Relaxed crystal structures

Ru2NbSn (Fm-3m), relaxed in PBE:
{"group": "Fm-3m", "cell": {"a": 6.392}, "sites": [["Ru", "8c", 0.25, 0.25, 0.25], ["Nb", "4b", 0.5, 0.5, 0.5], ["Sn", "4a", 0, 0, 0]]}

Ru2ZrSn (Fm-3m), relaxed in PBE:
{"group": "Fm-3m", "cell": {"a": 6.471}, "sites": [["Ru", "8c", 0.25, 0.25, 0.25], ["Zr", "4b", 0.5, 0.5, 0.5], ["Sn", "4a", 0, 0, 0]]}

Ir6Sn5B2 (P-62m), relaxed in PBE:
{"group": "P-62m", "cell": {"a": 6.71, "c": 5.64}, "sites": [["Ir", "6i", 0.252, 0, 0.2543], ["Sn", "3f", 0.5956, 0, 0], ["Sn", "2d", "1/3", "2/3", 0.5], ["B", "1a", 0, 0, 0], ["B", "1b", 0, 0, 0.5]]}

Nb2Ru5SnB2 (P4/mbm), relaxed in PBE:
{"group": "P4/mbm", "cell": {"a": 9.492, "c": 3.016}, "sites": [["Nb", "4g", 0.1768, 0.6768, 0], ["Sn", "2a", 0, 0, 0], ["Ru", "8j", 0.0701, 0.2222, 0.5], ["Ru", "2c", 0, 0.5, 0.5], ["B", "4g", 0.6216, 0.1216, 0]]}

Nb2Os5SnB2 (P4/mbm), relaxed in PBE:
{"group": "P4/mbm", "cell": {"a": 9.597, "c": 3.016}, "sites": [["Nb", "4g", 0.1773, 0.6773, 0], ["Sn", "2a", 0, 0, 0], ["Os", "8j", 0.0696, 0.2223, 0.5], ["Os", "2c", 0, 0.5, 0.5], ["B", "4g", 0.6214, 0.1214, 0]]}

W2Ru5SnB2 (P4/mbm), relaxed in PBE:
{"group": "P4/mbm", "cell": {"a": 9.496, "c": 2.938}, "sites": [["W", "4g", 0.1775, 0.6775, 0], ["Sn", "2a", 0, 0, 0], ["Ru", "8j", 0.0703, 0.2224, 0.5], ["Ru", "2c", 0, 0.5, 0.5], ["B", "4g", 0.6218, 0.1218, 0]]}

W3Ru4SnB2 (P4/mbm), relaxed in PBE:
{"group": "P4/mbm", "cell": {"a": 9.56, "c": 2.967}, "sites": [["W", "4g", 0.1778, 0.6778, 0], ["Sn", "2a", 0, 0, 0], ["Ru", "8j", 0.0748, 0.2191, 0.5], ["W", "2c", 0, 0.5, 0.5], ["B", "4g", 0.6257, 0.1257, 0]]}

Mo3Sn (Pm-3n), relaxed in PBE:
{"group": "Pm-3n", "cell": {"a": 5.117}, "sites": [["Mo", "6c", 0.25, 0, 0.5], ["Sn", "2a", 0, 0, 0]]}

Ir3Sn (Pm-3m), relaxed in PBE:
{"group": "Pm-3m", "cell": {"a": 3.984}, "sites": [["Ir", "3c", 0, 0.5, 0.5], ["Sn", "1a", 0, 0, 0]]}

MoIr6Sn (P-6m2), relaxed in PBE:
{"group": "P-6m2", "cell": {"a": 5.605, "c": 4.476}, "sites": [["Mo", "1c", "1/3", "2/3", 0], ["Sn", "1f", "2/3", "1/3", 0.5], ["Ir", "3j", 0.839, 0.161, 0], ["Ir", "3k", 0.1671, 0.8329, 0.5]]}

Ta2Ru5SnB2 (P4/mbm), relaxed in PBE:
{"group": "P4/mbm", "cell": {"a": 9.463, "c": 3.025}, "sites": [["Ta", "4g", 0.1766, 0.6766, 0], ["Sn", "2a", 0, 0, 0], ["Ru", "8j", 0.0706, 0.2215, 0.5], ["Ru", "2c", 0, 0.5, 0.5], ["B", "4g", 0.622, 0.122, 0]]}

W2Ru5SnB2 (Cmmm), relaxed in PBE:
{"group": "Cmmm", "cell": {"a": 13.41, "b": 13.715, "c": 2.936}, "sites": [["W", "4g", 0.1759, 0, 0], ["Sn", "4i", 0, 0.3217, 0], ["W", "4e", 0.25, 0.25, 0], ["Ru", "2d", 0, 0, 0.5], ["Ru", "2c", 0.5, 0, 0.5], ["Ru", "8q", 0.1073, 0.1674, 0.5], ["Ru", "8q", 0.3144, 0.1006, 0.5], ["B", "4i", 0, 0.1174, 0], ["B", "4g", 0.3747, 0, 0]]}

IrSn (P63/mmc), relaxed in PBE:
{"group": "P6_3/mmc", "cell": {"a": 4.033, "c": 5.657}, "sites": [["Ir", "2a", 0, 0, 0], ["Sn", "2c", "1/3", "2/3", 0.25]]}
